Relaxed point defects in CaSr4O5 (R-3m)

Each is one defect in a periodic cell, named by the atoms that it adds and removes. Nearby atoms may have rearranged, and its site needn't be the most stable one. Unless it was free, the lattice is the bulk crystal's, which may come from another functional.

One Sr vacancy (Ca7O35Sr27, charge -2), relaxed in r2SCAN:
69
Lattice="-7.1925 -6.2289 0 1.7981 -9.3433 0 0 -2.0763 14.7062" pbc="T T T"
Ca -1.827 -9.363 0
Ca -5.4 -9.31 0.003
Ca -3.567 -6.242 0
Ca -1.801 -3.115 0.02
Ca -5.399 -15.504 0.09
Ca -3.656 -12.494 0.087
Ca 0.06 -6.256 0.087
O -5.394 -11.266 1.21
O -0.134 -8.383 1.209
O -5.262 -5.266 1.208
O -1.813 -11.443 1.338
O -3.597 -8.304 1.343
O -1.77 -5.192 1.338
O -0.014 -2.052 1.337
Sr -3.641 -10.448 2.834
Sr 0.05 -10.32 2.849
Sr -1.719 -7.271 2.833
Sr -5.432 -7.194 2.833
Sr 0.032 -4.227 2.849
Sr -3.675 -4.143 2.85
O -5.379 -9.367 4.342
O -1.782 -9.319 4.342
O -3.627 -6.229 4.344
O -1.797 -3.114 4.335
O -5.395 -15.743 4.476
O -3.446 -12.371 4.477
O -0.148 -6.144 4.477
Sr -3.648 -14.508 5.761
Sr -5.389 -11.477 5.758
Sr -3.593 -8.307 5.816
Sr 0.05 -8.276 5.76
Sr -1.753 -11.384 5.857
Sr -1.851 -5.171 5.856
Sr 0.009 -2.13 5.856
O -5.395 -13.493 7.355
O -1.816 -13.481 7.399
O -3.601 -10.367 7.37
O 0.019 -10.373 7.401
O -5.376 -7.272 7.364
O -1.809 -7.279 7.365
O -0.001 -4.175 7.398
Sr -5.385 -15.572 8.836
Sr -3.6 -12.456 8.836
Sr -5.392 -9.349 8.842
Sr -1.79 -9.332 8.842
Sr -3.604 -6.227 8.843
Sr -0.007 -6.234 8.84
Sr -1.795 -3.118 8.868
O -3.604 -14.534 10.36
O -5.399 -11.427 10.351
O -1.793 -11.417 10.351
O -3.6 -8.3 10.354
O 0.01 -8.314 10.359
O -1.8 -5.194 10.352
O 0.005 -2.067 10.362
Sr -5.399 -13.491 11.882
Sr -1.809 -13.503 11.878
Sr -3.594 -10.381 11.852
Sr -0.001 -10.386 11.886
Sr -5.389 -7.268 11.885
Sr -1.786 -7.269 11.874
Sr -0.003 -4.144 11.876
O -3.6 -12.452 13.311
O -0.006 -12.48 13.331
O -5.387 -9.346 13.312
O -1.799 -9.349 13.314
O -3.573 -6.225 13.33
O -0.016 -6.213 13.333
O -5.395 -15.573 13.375
